Relaxed structures: Im-3m W(110) on P63/mmc Ti2InN(0001)

6 cells of W(110) on 5 of Ti2InN(0001), with [1-1-1] along [1-100]; the film is strained by −1.0% and −3.0% in the plane and +1.6% along its normal. The learned potential PET-MAD placed the film on the substrate, for up to three pairs of terminations. DFT then relaxed up to 6 Å on each side of the interface, with the rest of the substrate held and the rest of the film rigid, and the same atoms of each slab alone.

The interface (In10N10Ti20W36), relaxed in r2SCAN+rVV10:
76
Lattice="0 5.3086 0 -7.6623 -2.6543 0 0 0 38.4" pbc="T T F"
In -4.606 -0.897 6.569
In -6.138 1.757 6.569
In -3.073 1.757 6.569
In -0.008 1.757 6.569
In -1.541 4.412 6.569
Ti -6.133 -1.774 9.024
Ti -4.601 0.88 9.024
Ti -1.536 0.88 9.024
Ti -3.068 3.534 9.024
Ti -0.004 3.534 9.024
N -6.134 -0.003 10.134
N -3.069 -0.003 10.134
N -4.602 2.651 10.134
N -1.537 2.651 10.134
N -0.004 5.306 10.134
Ti -4.601 -0.888 11.236
Ti -6.133 1.766 11.236
Ti -3.068 1.766 11.236
Ti -0.003 1.766 11.236
Ti -1.536 4.42 11.236
In -6.13 -1.77 13.592
In -4.597 0.885 13.592
In -1.532 0.885 13.592
In -3.065 3.539 13.592
In 0 3.539 13.592
Ti -7.652 -0.877 15.964
Ti -4.588 -0.886 15.984
Ti -6.124 1.765 15.975
Ti -3.072 1.79 15.976
Ti -1.528 4.434 15.969
N -1.5 2.672 17.03
N -6.126 -0.042 17.072
N -3.072 0.042 17.054
N -0.02 -0.002 17.063
N -4.558 2.671 17.099
Ti -6.142 -1.874 18.2
Ti -4.653 0.9 18.214
Ti -1.553 0.934 18.181
Ti -2.925 3.636 18.225
Ti -7.617 0.864 18.258
W -1.062 -0.252 20.597
W -3.562 0.632 20.636
W -6.17 1.621 20.616
W -1.067 2.418 20.597
W -6.166 -1.01 20.666
W -3.682 3.261 20.663
W -7.444 -1.973 22.923
W -4.894 -0.202 22.925
W -7.45 0.687 22.902
W -2.333 1.555 22.898
W -4.886 2.45 22.916
W -2.327 4.207 22.912
W -6.168 -1.086 25.182
W -1.056 -0.205 25.183
W -3.608 0.679 25.185
W -6.167 1.565 25.192
W -1.057 2.451 25.191
W -3.611 3.333 25.185
W -7.443 -1.973 27.456
W -4.889 -0.204 27.456
W -7.443 0.681 27.456
W -2.335 1.566 27.456
W -4.889 2.451 27.456
W -2.335 4.22 27.456
W -6.162 -1.087 29.715
W -1.054 -0.202 29.715
W -3.608 0.682 29.715
W -6.162 1.567 29.715
W -1.054 2.452 29.715
W -3.608 3.337 29.715
W -7.437 -1.972 31.905
W -4.883 -0.202 31.905
W -7.437 0.682 31.905
W -2.329 1.567 31.905
W -4.883 2.452 31.905
W -2.329 4.222 31.905

The strained slab of Im-3m W(110) alone (W36), relaxed in r2SCAN+rVV10:
36
Lattice="0 5.3086 0 -7.6623 -2.6543 0 0 0 25.6" pbc="T T F"
W -6.144 -1.069 7.174
W -1.036 -0.184 7.174
W -3.59 0.701 7.174
W -6.144 1.586 7.174
W -1.036 2.47 7.174
W -3.59 3.355 7.174
W -7.422 -1.954 9.387
W -4.868 -0.184 9.387
W -7.422 0.7 9.387
W -2.314 1.585 9.387
W -4.868 2.47 9.387
W -2.314 4.24 9.387
W -6.145 -1.069 11.667
W -1.037 -0.184 11.667
W -3.591 0.7 11.667
W -6.145 1.585 11.667
W -1.037 2.47 11.667
W -3.591 3.355 11.667
W -7.423 -1.954 13.936
W -4.869 -0.184 13.936
W -7.423 0.7 13.936
W -2.314 1.585 13.936
W -4.869 2.47 13.936
W -2.314 4.239 13.936
W -6.142 -1.068 16.195
W -1.034 -0.183 16.195
W -3.588 0.702 16.195
W -6.142 1.587 16.195
W -1.034 2.471 16.195
W -3.588 3.356 16.195
W -7.417 -1.953 18.385
W -4.862 -0.183 18.385
W -7.417 0.702 18.385
W -2.308 1.587 18.385
W -4.862 2.471 18.385
W -2.308 4.241 18.385
